Relaxed structures from a DFT study of an O vacancy near the interface of HfO2/SiO2 on Si(110)

They can include metastable forms and reference structures, such as a clean host or a free molecule. Learned potentials proposed many of the starting structures, and made any amorphous part.

A periodic cell (H4Hf34O129Si122, charge +1, net moment 1 μB), relaxed in HSE06:
289
Lattice="10.8885 0 0 0 11.549 0 -0.6497 0.8591 35.8661" pbc="T T T"
Si 2.396 5.858 0.195
Si 8.015 6.011 0.283
Si 1.179 7.914 0.334
Si 6.708 7.984 0.274
Si 2.542 9.871 0.262
Si 6.761 3.968 0.353
Si 7.904 10.045 0.351
Si 6.501 0.386 0.534
Si 2.585 2.142 0.485
Si 8.104 2.058 0.535
Si 1.23 0.232 0.571
Si 1.107 3.946 0.557
Si 3.928 5.968 2.092
Si 5.304 7.913 2.193
Si 3.891 9.806 2.228
Si 5.353 4.073 2.276
Si 9.335 5.986 2.274
Si 10.718 7.924 2.29
Si 9.326 9.859 2.277
Si 5.181 0.212 2.408
Si 9.433 2.107 2.435
Si 3.932 2.185 2.387
Si 10.758 0.178 2.456
Si 10.69 4.063 2.458
Si 2.589 5.992 4.119
Si 6.639 0.19 4.247
Si 6.659 4.078 4.229
Si 8.006 6.001 4.21
Si 1.189 7.897 4.21
Si 6.616 7.897 4.167
Si 2.566 9.8 4.198
Si 7.991 9.812 4.216
Si 1.246 0.191 4.305
Si 7.98 2.125 4.269
Si 2.539 2.164 4.273
Si 1.206 4.095 4.313
Si 5.276 0.204 6.149
Si 5.283 4.068 6.133
Si 3.913 5.984 6.096
Si 9.359 5.993 6.137
Si 5.278 7.896 6.1
Si 10.739 7.898 6.148
Si 3.934 9.817 6.125
Si 9.36 9.815 6.143
Si 10.72 0.198 6.16
Si 3.934 2.141 6.158
Si 9.367 2.135 6.183
Si 10.721 4.073 6.223
Si 1.228 0.198 8.027
Si 7.987 5.988 8.04
Si 6.61 7.894 8.03
Si 6.632 0.208 8.063
Si 2.573 2.136 8.074
Si 7.998 2.135 8.106
Si 1.21 4.054 8.14
Si 6.637 4.056 8.058
Si 2.578 5.968 8.066
Si 1.23 7.906 8.057
Si 2.583 9.826 8.061
Si 7.974 9.813 8.06
Si 9.415 5.999 9.901
Si 10.698 11.734 9.864
Si 3.894 2.142 10.022
Si 9.405 2.127 10.011
Si 5.307 4.032 10
Si 3.916 5.935 10.03
Si -0.139 7.921 9.959
Si 5.246 7.889 9.95
Si 3.91 9.83 10.024
Si 9.355 9.82 9.966
Si 5.266 11.757 9.972
Si -0.162 4.075 10.067
Si 1.124 11.741 11.748
Si 6.856 4.024 11.796
Si 8.089 5.998 11.791
Si 6.705 7.878 11.774
Si 6.669 11.771 11.843
Si 2.374 2.174 11.855
Si 1.244 7.87 11.864
Si 8.03 9.825 11.922
Si 8.106 2.058 11.974
Si 2.545 5.942 11.986
Si 2.514 9.848 11.954
Si 1.031 4.072 12.121
Si 5.38 4.103 13.526
Si 5.155 0.43 13.596
Si 3.845 2.344 13.602
Si 5.38 8.007 13.667
Si 4.091 9.921 13.721
Si -0.135 11.711 13.693
Si 4.073 6.004 13.796
Si 9.283 5.994 13.794
Si -0.081 7.784 13.764
Si 9.485 9.69 13.818
Si 9.22 1.898 14.102
Si 10.445 3.99 14.136
O 1.225 11.848 14.675
H 5.879 0.657 14.849
H 8.298 6.209 14.892
O 6.337 8.348 14.962
O 3.308 2.781 15.137
O 5.647 3.964 15.198
O 0.833 7.806 15.168
O 3.519 5.479 15.295
O 8.742 9.351 15.262
O 8.245 1.48 15.402
O 3.837 9.707 15.351
O 0.25 4.22 15.652
Si 4.125 4.037 15.836
Si 7.271 9.236 15.918
O 6.848 10.791 16.146
Si 1.253 11.521 16.239
O 0.424 10.143 16.399
Si 0.923 8.613 16.548
Si 7.618 0.595 16.623
Si 3.439 9.895 16.877
O 2.693 11.334 16.937
O 0.517 1.136 17.023
Si -0.114 4.489 17.185
O 2.414 8.664 17.179
O 7.201 8.48 17.338
O 4.069 3.926 17.434
O 9.42 5.371 17.367
O 6.544 1.428 17.541
O 8.791 11.672 17.647
O -0.047 8.001 17.663
O 10.44 3.163 18.044
O 1.078 5.237 17.996
O 4.522 9.895 18.086
Si 0.493 1.922 18.4
Si 8.66 5.747 18.713
O 7.068 5.863 18.666
O 1.952 2.307 19.018
Si 6.528 1.798 19.12
O 8.991 7.324 19.159
Hf 6.864 7.933 19.151
Si 10.494 7.992 19.21
Hf 3.663 3.702 19.33
O 7.33 3.151 19.386
Hf 9.138 11.135 19.479
O -0.088 1.014 19.649
Si 1.263 5.54 19.593
Si 4.227 9.463 19.635
O 4.78 7.89 19.661
O 5.025 2.063 19.777
O 2.848 5.569 19.847
O 7.722 9.619 19.868
O 7.274 0.605 19.979
O 0.597 6.979 19.978
O 10.385 9.428 19.951
O 9.007 4.993 20.107
O 2.74 9.79 20.123
O 0.589 4.372 20.481
O 5.025 4.764 20.515
Hf 7.004 4.567 20.72
O 5.228 10.106 20.73
O 6.694 6.724 21.02
Hf 1.633 1.472 21.063
O 3.009 2.959 21.147
Hf 4.481 6.618 21.398
O 9.047 11.261 21.526
Hf 6.913 10.744 21.57
O 3.191 12.042 21.808
Hf 10.106 4.64 21.916
Hf 4.585 2.127 22.008
O 3.123 7.969 22.036
O 0.742 11.205 21.979
O 6.384 3.095 22.113
O 9.561 7.415 22.107
Hf 2.505 9.996 22.119
Hf 9.986 9.398 22.19
O 8.074 5.006 22.546
O 9.476 2.811 22.645
O 7.791 9.181 22.574
O 5.676 12.012 22.61
O 1.043 2.142 22.84
O 3.38 5.575 22.806
Hf 7.742 7.112 22.801
O 0.955 8.78 22.891
O 0.515 5.531 22.992
Hf 10.208 0.814 23.212
O 5.609 7.281 23.152
Hf 1.759 6.986 23.425
Hf 7.645 2.766 23.67
O 3.761 2.968 23.766
O 3.795 10.011 23.751
O 8.28 0.886 23.888
O 9.83 10.433 23.872
Hf 3.87 4.904 24.596
Hf 4.872 8.471 24.597
O 6.292 10.099 24.598
Hf 4.981 11.64 24.557
O 6.053 1.857 24.74
Hf 1.914 2.291 24.756
O 8.309 6.754 24.774
O 3.298 7.128 24.82
O 0.215 1.114 25.003
O 3.146 0.775 25.245
O 2.052 4.299 25.306
O 0.673 6.808 25.34
Hf 8.308 10.522 25.377
O 7.777 3.651 25.473
O 5.81 7.028 25.97
O 9.767 9.232 26.031
Hf 7.17 5.512 26.1
Hf 9.806 7.357 26.105
O 8.905 11.998 26.455
O 4.541 9.232 26.572
O 5.278 11.835 26.624
Hf 6.319 2.383 26.69
O 3.807 5.461 26.692
O 1.585 2.038 26.885
Hf 1.672 5.738 26.883
O 7.368 9.801 27.016
Hf -0.099 12.047 27.047
O 4.341 2.601 27.177
Hf 3.242 0.79 27.411
O 6.167 4.321 27.375
O 8.563 6.183 27.353
O 1.734 10.831 27.389
Hf 4.438 7.362 27.474
O 0.098 4.64 27.58
O 2.446 7.597 27.625
O -0.052 7.327 27.934
Hf 5.755 10.205 27.905
Hf 1.095 9.055 28.288
O -0.44 1.738 28.473
O 6.824 1.765 28.458
Hf 4.341 4.21 28.451
O 2.407 4.575 28.513
O 10.369 10.436 28.49
Hf 1.005 3.032 28.715
O 5.375 8.509 28.927
Hf 9.763 5.671 29.023
O 4.872 6.076 29.034
O 4.294 11.438 28.985
O 2.625 1.826 29.247
O 8 11.354 29.526
O 8.227 4.657 29.746
Si 9.437 10.662 29.812
Si 7.295 1.22 29.893
O 0.162 4.349 30.14
O 1.69 8.959 30.093
O 4.641 3.305 30.321
O 9.043 9.22 30.317
Hf 4.089 1.135 30.585
O 8.326 2.218 30.602
O 9.73 6.823 30.609
Hf 5.337 7.218 30.659
O 6.021 0.938 30.833
O 10.324 11.493 30.86
Si 8.146 3.755 31.081
O 7.196 7.509 31.095
Si 8.742 7.935 31.222
O 3.96 8.404 31.344
Si 2.369 8.478 31.505
O 0.389 2.311 31.601
Si 0.028 3.894 31.716
Si 5.16 4.043 31.73
O 4.803 5.591 31.705
O 6.758 3.898 31.873
O 1.786 7.027 31.911
Si -0.264 0.898 32.115
O 9.366 4.095 32.11
O 3.284 11.758 32.105
O 1.085 4.652 32.662
O 9.01 8.368 32.748
O 1.988 9.503 32.674
O 4.407 3.099 32.825
O 9.263 1.136 32.938
O 0.843 11.775 33.049
Si 2.264 11.025 33.132
Si 1.27 6.191 33.189
O -0.206 6.62 33.644
Si 9.578 7.695 34.086
Si 8.969 1.16 34.523
Si 4.354 3.063 34.464
O 2.25 6.412 34.474
O 2.718 10.961 34.691
O 8.166 2.503 34.949
O 2.814 3.076 34.943
O 5.124 4.413 34.944
O 8.403 6.918 34.869
H 5.159 8.818 34.946
O 8.184 11.342 34.912
O 5.041 1.698 35.007
O -0.612 8.832 34.994
O -0.482 1.244 35.211
H -0.482 4.639 35.279

A periodic cell (H4Hf34O129Si122, charge +1, net moment 1 μB), relaxed in HSE06:
289
Lattice="10.8885 0 0 0 11.549 0 -0.6497 0.8591 35.8661" pbc="T T T"
Si 2.388 5.881 0.208
Si 6.753 3.991 0.342
Si 8.005 6.04 0.267
Si 1.182 7.943 0.349
Si 6.689 8.005 0.278
Si 2.521 9.915 0.305
Si 7.886 10.061 0.372
Si 6.486 0.408 0.533
Si 8.089 2.079 0.548
Si 2.57 2.164 0.499
Si 1.203 0.263 0.599
Si 1.097 3.97 0.564
Si 3.923 5.983 2.097
Si 5.294 7.928 2.198
Si 3.889 9.823 2.243
Si 5.351 4.091 2.272
Si 9.327 6.006 2.262
Si 10.711 7.941 2.295
Si 9.312 9.873 2.29
Si 5.173 0.232 2.411
Si 9.411 2.134 2.449
Si 3.928 2.205 2.391
Si 10.726 0.204 2.467
Si 10.678 4.082 2.461
Si 2.584 6.003 4.118
Si 6.636 0.203 4.248
Si 6.653 4.093 4.227
Si 8.004 6.013 4.202
Si 1.185 7.908 4.211
Si 6.612 7.907 4.166
Si 2.558 9.813 4.201
Si 7.982 9.822 4.224
Si 1.24 0.205 4.298
Si 7.968 2.141 4.28
Si 2.534 2.178 4.272
Si 1.2 4.108 4.311
Si 5.273 0.21 6.147
Si 5.279 4.076 6.129
Si 3.911 5.99 6.091
Si 9.361 5.998 6.128
Si 5.275 7.901 6.094
Si 10.738 7.903 6.147
Si 3.933 9.824 6.12
Si 9.361 9.821 6.142
Si 10.719 0.204 6.154
Si 3.932 2.148 6.153
Si 9.368 2.141 6.179
Si 10.721 4.079 6.221
Si 1.233 0.198 8.015
Si 6.641 4.056 8.047
Si 7.991 5.987 8.029
Si 6.617 7.893 8.016
Si 6.636 0.209 8.058
Si 2.576 2.135 8.068
Si 8.001 2.135 8.097
Si 1.216 4.054 8.133
Si 2.58 5.968 8.058
Si 1.233 7.907 8.05
Si 2.586 9.826 8.052
Si 7.977 9.815 8.055
Si 10.705 11.73 9.849
Si 9.423 5.991 9.886
Si -0.136 7.915 9.949
Si 5.256 7.88 9.932
Si 3.902 2.136 10.011
Si 9.414 2.122 9.992
Si 5.317 4.023 9.99
Si 3.927 5.927 10.012
Si 3.925 9.822 10.004
Si 9.361 9.817 9.957
Si 5.275 11.753 9.969
Si -0.153 4.069 10.058
Si 6.72 7.864 11.75
Si 1.146 11.725 11.721
Si 2.388 2.163 11.843
Si 6.868 4.008 11.786
Si 8.098 5.981 11.774
Si 1.255 7.855 11.843
Si 6.679 11.765 11.843
Si 2.527 9.831 11.923
Si 8.034 9.816 11.908
Si 8.127 2.046 11.955
Si 2.556 5.931 11.96
Si 1.048 4.063 12.108
Si 5.388 4.092 13.511
Si 5.163 0.415 13.596
Si 3.857 2.332 13.593
Si 5.391 7.99 13.633
Si -0.077 7.757 13.736
Si 4.101 9.902 13.684
Si -0.095 11.666 13.667
Si 4.08 5.995 13.766
Si 9.292 5.968 13.775
Si 9.495 9.661 13.79
Si 9.281 1.871 14.057
Si 10.473 3.977 14.127
O 1.266 11.764 14.65
H 5.867 0.624 14.864
H 8.316 6.184 14.88
O 6.349 8.318 14.93
O 3.313 2.779 15.122
O 5.649 3.967 15.183
O 0.812 7.78 15.151
O 8.768 9.294 15.237
O 8.305 1.417 15.335
O 3.518 5.478 15.263
O 3.827 9.659 15.303
O 0.267 4.219 15.648
Si 4.123 4.042 15.816
Si 7.296 9.183 15.892
O 6.89 10.742 16.115
Si 1.283 11.472 16.222
O 0.428 10.113 16.416
Si 0.916 8.575 16.536
Si 7.688 0.542 16.561
Si 3.449 9.821 16.835
O 2.717 11.267 16.927
O 0.574 1.131 16.965
O 2.419 8.597 17.131
Si -0.099 4.461 17.186
O 7.218 8.409 17.302
O 6.631 1.426 17.436
O 4.061 3.946 17.413
O 9.438 5.341 17.384
O 8.852 11.621 17.594
O -0.039 7.955 17.66
O 10.432 3.12 18.012
O 1.095 5.181 18.024
O 4.551 9.776 18.023
Si 0.51 1.894 18.353
Si 8.675 5.698 18.733
O 7.084 5.814 18.67
Si 6.589 1.765 19.013
O 1.95 2.324 18.983
Hf 6.869 7.869 19.114
O 9.001 7.277 19.167
Si 10.504 7.947 19.208
Hf 3.675 3.68 19.31
O 7.375 3.111 19.356
Hf 9.174 11.088 19.437
O -0.051 0.96 19.59
O 5.058 2.014 19.591
Si 1.268 5.495 19.622
O 4.794 7.746 19.594
Si 4.229 9.31 19.559
O 7.769 9.555 19.794
O 7.283 0.546 19.883
O 2.849 5.527 19.898
O 0.594 6.932 19.987
O 10.409 9.382 19.951
O 2.727 9.563 20.02
O 9.007 4.958 20.138
O 0.591 4.34 20.523
O 5.049 4.723 20.473
O 5.251 9.954 20.641
Hf 7.008 4.486 20.728
Hf 1.655 1.434 20.994
O 6.682 6.663 21.05
O 3.092 2.872 21.122
O 3.209 11.844 21.347
Hf 4.491 6.548 21.401
Hf 6.946 10.63 21.474
O 9.047 11.213 21.483
Hf 4.687 1.814 21.748
Hf 10.119 4.676 21.952
O 3.118 7.903 22.005
Hf 2.509 9.935 21.996
O 0.758 11.155 21.957
O 6.396 2.985 22.072
O 9.557 7.345 22.121
Hf 9.995 9.364 22.183
O 5.78 11.857 22.54
O 8.045 4.949 22.594
O 7.804 9.128 22.552
O 9.541 2.838 22.66
O 1.115 2.054 22.811
Hf 7.723 7.075 22.804
O 3.484 5.582 22.919
O 0.956 8.73 22.868
O 0.551 5.519 23.051
Hf 10.264 0.82 23.223
O 5.61 7.334 23.202
Hf 1.802 6.977 23.427
O 3.814 1.843 23.539
O 3.799 10.09 23.645
Hf 7.676 2.806 23.662
O 9.82 10.426 23.846
O 8.35 0.944 23.915
Hf 4.904 11.84 24.535
Hf 4.926 8.678 24.562
O 6.303 10.224 24.599
Hf 2.093 2.173 24.677
O 6.111 1.939 24.76
Hf 4.093 5.407 24.816
O 8.322 6.8 24.799
O 3.294 7.358 24.837
O 0.276 1.098 25.006
O 2.677 4.044 25.059
Hf 8.317 10.58 25.344
O 0.742 6.743 25.443
O 7.795 3.716 25.493
O 3.108 12.15 25.502
O 5.664 6.909 25.907
O 9.798 9.243 26.012
Hf 7.211 5.548 26.103
Hf 9.834 7.383 26.108
O 8.913 12.027 26.462
O 4.644 9.323 26.577
Hf 6.281 2.442 26.719
O 5.367 11.951 26.672
O 3.612 5.684 26.845
O 1.586 2.099 26.93
O 7.413 9.789 26.987
Hf -0.091 12.122 27.049
Hf 1.586 6.015 27.2
O 4.32 2.644 27.319
O 6.027 4.43 27.265
O 8.561 6.266 27.39
Hf 3.242 0.844 27.531
Hf 4.46 7.524 27.524
O 0.068 4.726 27.643
O 1.685 10.911 27.566
O 2.483 7.823 27.833
Hf 5.876 10.325 27.932
O 0.017 7.351 27.971
Hf 1.032 9.196 28.435
O -0.479 1.804 28.48
O 6.857 2.001 28.515
Hf 4.293 4.315 28.497
O 10.25 10.475 28.491
Hf 0.988 3.072 28.712
O 2.362 4.671 28.669
O 4.933 6.17 29.041
O 5.452 8.619 28.954
Hf 9.692 5.687 29.083
O 4.328 11.511 29.063
O 2.567 1.873 29.357
O 7.855 11.438 29.449
O 8.157 4.715 29.826
Si 9.293 10.73 29.782
Si 7.255 1.343 29.919
O 0.083 4.361 30.178
O 4.624 3.398 30.336
O 1.552 9.103 30.26
O 8.839 9.313 30.316
O 9.702 6.947 30.576
Hf 4.058 1.209 30.654
O 8.326 2.27 30.668
Hf 5.33 7.278 30.687
O 10.17 11.564 30.828
O 6.002 1.069 30.88
Si 8.113 3.801 31.161
O 7.172 7.52 31.215
Si 8.698 8.015 31.244
O 3.909 8.453 31.285
Si 2.339 8.524 31.575
O 0.342 2.325 31.666
O 4.78 5.657 31.732
Si -0.008 3.909 31.756
Si 5.13 4.106 31.758
O 6.722 3.938 31.947
O 1.772 7.054 31.931
Si -0.333 0.903 32.11
O 9.338 4.149 32.177
O 3.256 11.791 32.151
O 1.067 4.675 32.676
O 9.061 8.459 32.745
O 4.36 3.133 32.824
O 2.074 9.482 32.828
O 9.213 1.138 32.961
O 0.775 11.693 32.974
Si 1.253 6.212 33.205
Si 2.237 11.051 33.171
O -0.223 6.65 33.652
Si 9.579 7.747 34.087
Si 8.967 1.166 34.55
Si 4.331 3.081 34.467
O 2.237 6.428 34.487
O 2.665 11.088 34.735
O 8.377 6.983 34.84
O 5.107 4.432 34.938
O 8.185 11.351 34.948
O 5.035 1.72 35
O 8.179 2.515 34.982
O 2.795 3.088 34.955
H 5.14 8.848 34.95
O -0.608 8.866 35.01
O -0.46 1.243 35.192
H -0.487 4.666 35.282

A periodic cell (H4Hf34O129Si122), relaxed in HSE06:
289
Lattice="10.8885 0 0 0 11.549 0 -0.6497 0.8591 35.8661" pbc="T T T"
Si 2.402 5.879 0.2
Si 8.026 6.019 0.304
Si 1.18 7.934 0.348
Si 6.716 7.992 0.27
Si 2.546 9.888 0.275
Si 7.903 10.06 0.334
Si 6.769 3.984 0.374
Si 6.501 0.404 0.522
Si 8.111 2.068 0.529
Si 2.587 2.158 0.481
Si 1.231 0.247 0.576
Si 1.112 3.965 0.554
Si 3.932 5.978 2.096
Si 5.311 7.921 2.19
Si 3.896 9.814 2.236
Si 5.355 4.081 2.288
Si 9.344 5.996 2.29
Si 10.723 7.935 2.302
Si 9.329 9.871 2.267
Si 5.186 0.221 2.402
Si 9.44 2.114 2.43
Si 3.934 2.192 2.385
Si 10.765 0.186 2.461
Si 10.697 4.071 2.456
Si 2.594 5.996 4.118
Si 6.645 0.195 4.242
Si 6.665 4.081 4.235
Si 8.011 6.005 4.217
Si 1.195 7.902 4.218
Si 6.623 7.902 4.164
Si 2.574 9.803 4.203
Si 7.997 9.818 4.208
Si 1.252 0.193 4.308
Si 7.986 2.129 4.263
Si 2.545 2.166 4.271
Si 1.212 4.098 4.311
Si 5.284 0.203 6.145
Si 5.288 4.066 6.135
Si 3.919 5.983 6.092
Si 9.366 5.991 6.139
Si 5.285 7.895 6.095
Si 3.942 9.816 6.126
Si 9.364 9.814 6.138
Si 10.725 0.196 6.158
Si 3.94 2.139 6.154
Si 9.373 2.132 6.176
Si 10.727 4.071 6.219
Si 10.745 7.898 6.153
Si 7.994 5.981 8.038
Si 6.618 7.887 8.022
Si 1.234 11.74 8.022
Si 6.638 0.202 8.06
Si 2.579 2.128 8.067
Si 8.005 2.128 8.098
Si 1.217 4.047 8.134
Si 6.643 4.049 8.056
Si 2.584 5.962 8.058
Si 1.235 7.901 8.059
Si 2.59 9.82 8.058
Si 7.98 9.807 8.055
Si 9.423 5.988 9.895
Si 5.253 7.876 9.938
Si 10.704 11.721 9.857
Si 3.899 2.128 10.012
Si 9.413 2.115 9.999
Si 5.313 4.017 9.995
Si 3.924 5.922 10.015
Si -0.134 7.912 9.96
Si 3.92 9.817 10.016
Si 9.358 9.81 9.963
Si 5.275 11.746 9.971
Si -0.155 4.064 10.06
Si 1.135 11.715 11.735
Si 2.375 2.155 11.838
Si 6.864 4.004 11.788
Si 8.091 5.98 11.777
Si 6.712 7.863 11.759
Si 6.677 11.758 11.844
Si 1.248 7.854 11.864
Si 2.528 9.828 11.944
Si 8.034 9.81 11.92
Si 8.122 2.041 11.962
Si 2.547 5.926 11.96
Si 1.037 4.056 12.113
Si 5.377 4.09 13.506
Si 5.16 0.42 13.595
Si 3.846 2.33 13.58
Si 5.387 7.988 13.65
Si 4.105 9.906 13.711
Si -0.115 11.665 13.681
Si 4.072 5.994 13.762
Si 9.279 5.962 13.778
Si -0.085 7.748 13.762
Si 9.485 9.652 13.818
Si 9.256 1.863 14.078
Si 10.454 3.969 14.133
O 1.246 11.784 14.656
H 5.869 0.661 14.854
H 8.295 6.176 14.876
O 6.346 8.296 14.946
O 3.294 2.778 15.101
O 5.63 3.96 15.175
O 3.502 5.473 15.249
O 0.796 7.753 15.179
O 8.749 9.278 15.254
O 3.842 9.677 15.329
O 8.284 1.415 15.355
O 0.245 4.22 15.644
Si 4.103 4.036 15.812
Si 7.274 9.179 15.919
O 6.865 10.744 16.088
Si 1.253 11.475 16.23
O 0.416 10.101 16.384
Si 7.658 0.531 16.583
Si 0.906 8.569 16.556
Si 3.437 9.841 16.859
O 2.69 11.28 16.927
O 0.518 1.11 16.978
O 2.414 8.607 17.133
Si -0.137 4.465 17.184
O 7.183 8.436 17.336
O 4.032 3.937 17.398
O 9.399 5.348 17.358
O 6.591 1.405 17.451
O 8.812 11.591 17.61
O -0.042 7.976 17.694
O 10.397 3.118 17.993
O 1.051 5.197 18.009
O 4.526 9.816 18.053
Si 0.467 1.891 18.363
Si 8.639 5.712 18.713
O 7.049 5.835 18.654
Si 6.547 1.763 19.032
O 1.915 2.307 18.971
O 8.971 7.287 19.156
Hf 6.833 7.877 19.163
Si 10.472 7.952 19.241
O 7.334 3.117 19.332
Hf 3.646 3.685 19.309
Hf 9.123 11.084 19.476
O -0.108 0.973 19.602
O 5.017 2.021 19.605
Si 1.229 5.485 19.616
O 4.755 7.774 19.601
Si 4.203 9.342 19.592
O 7.244 0.549 19.901
O 2.81 5.529 19.872
O 7.728 9.554 19.851
O 0.548 6.915 20.005
O 10.374 9.385 19.982
O 2.701 9.615 20.04
O 8.982 4.954 20.099
O 0.557 4.306 20.483
O 5.017 4.731 20.453
Hf 6.979 4.494 20.715
O 5.225 9.97 20.678
Hf 1.61 1.458 21.017
O 3.039 2.907 21.104
O 6.645 6.671 21.051
Hf 4.454 6.559 21.415
O 3.168 11.895 21.435
Hf 6.901 10.653 21.544
O 8.996 11.211 21.507
Hf 4.638 1.902 21.792
Hf 10.087 4.658 21.925
O 6.386 2.988 22.038
O 3.076 7.909 22.009
Hf 2.456 9.955 22.027
O 0.721 11.2 21.97
O 9.483 7.377 22.135
Hf 9.937 9.377 22.236
O 8.049 4.952 22.536
O 5.69 11.9 22.546
O 7.744 9.144 22.631
O 9.5 2.853 22.67
O 1.09 2.125 22.82
O 3.455 5.548 22.895
Hf 7.67 7.042 22.859
O 0.914 8.737 22.872
O 0.531 5.519 22.988
O 5.536 7.344 23.191
Hf 10.228 0.865 23.252
Hf 1.762 6.967 23.441
O 3.805 2.08 23.598
Hf 7.614 2.856 23.694
O 3.732 10.107 23.665
O 8.302 0.967 23.884
O 9.817 10.486 23.871
Hf 4.812 11.881 24.523
Hf 4.89 8.698 24.58
O 6.225 10.264 24.606
Hf 2.021 2.315 24.703
Hf 4.23 5.474 24.737
O 6.129 1.867 24.801
O 8.321 6.691 24.784
O 3.282 7.35 24.846
O 0.256 1.208 25.01
O 2.393 4.325 25.22
Hf 8.248 10.618 25.345
O 3.005 0.696 25.429
O 0.683 6.78 25.364
O 7.878 3.602 25.575
O 5.686 6.971 25.89
O 9.592 9.192 25.933
Hf 7.168 5.433 26.052
Hf 9.784 7.347 26.129
O 8.94 12.05 26.436
O 4.547 9.3 26.571
O 5.188 11.908 26.628
Hf 6.335 2.385 26.742
O 3.84 5.56 26.789
Hf 1.742 5.682 26.806
O 1.59 2.143 26.928
O 7.344 9.963 27.042
Hf -0.088 12.136 27.051
O 4.363 2.637 27.294
O 6.21 4.322 27.439
O 8.54 6.232 27.377
Hf 3.206 0.856 27.488
Hf 4.418 7.467 27.492
O 1.715 10.881 27.466
O 0.121 4.731 27.577
O 2.409 7.606 27.625
Hf 5.723 10.334 27.903
O -0.157 7.483 27.996
Hf 1.086 9.095 28.323
O 6.851 1.622 28.465
O -0.455 1.812 28.487
Hf 4.381 4.291 28.483
O 2.43 4.594 28.515
O 10.353 10.505 28.475
Hf 1.015 3.082 28.738
O 5.333 8.625 28.941
Hf 9.759 5.753 29.007
O 4.908 6.176 29.053
O 4.293 11.513 29.058
O 2.581 1.873 29.353
O 8.04 11.34 29.718
O 8.232 4.717 29.761
Si 9.521 10.718 29.855
Si 7.316 1.221 29.951
O 0.167 4.413 30.149
O 1.735 9.009 30.117
O 4.669 3.384 30.347
O 9.292 9.258 30.413
Hf 4.096 1.212 30.631
O 8.333 2.275 30.6
O 9.734 6.815 30.674
Hf 5.372 7.325 30.651
O 6.031 1.016 30.896
O -0.441 11.577 30.854
O 7.234 7.678 31.026
Si 8.163 3.81 31.085
Si 8.797 7.985 31.239
O 3.993 8.473 31.408
Si 2.401 8.543 31.529
O 0.424 2.387 31.649
Si 0.04 3.966 31.718
Si 5.197 4.126 31.743
O 4.875 5.681 31.723
O 6.788 3.945 31.909
O 1.818 7.091 31.94
Si -0.207 0.963 32.13
O 9.379 4.138 32.129
O 3.323 11.819 32.167
O 1.099 4.715 32.674
O 1.99 9.564 32.696
O 4.42 3.181 32.834
O 8.974 8.37 32.799
O 9.293 1.154 32.933
O 0.88 11.854 33.107
Si 1.298 6.245 33.2
Si 2.289 11.078 33.162
O -0.167 6.677 33.689
Si 9.581 7.713 34.117
Si 8.969 1.175 34.508
Si 4.358 3.106 34.462
O 2.281 6.443 34.493
O 2.743 10.982 34.726
O 8.161 2.517 34.939
O 2.817 3.101 34.946
O 8.434 6.902 34.912
H 5.167 8.812 34.945
O 8.172 11.36 34.892
O 5.044 1.736 35.004
O 5.119 4.449 34.975
O -0.635 8.863 35.035
O -0.506 1.253 35.243
H -0.479 4.655 35.279
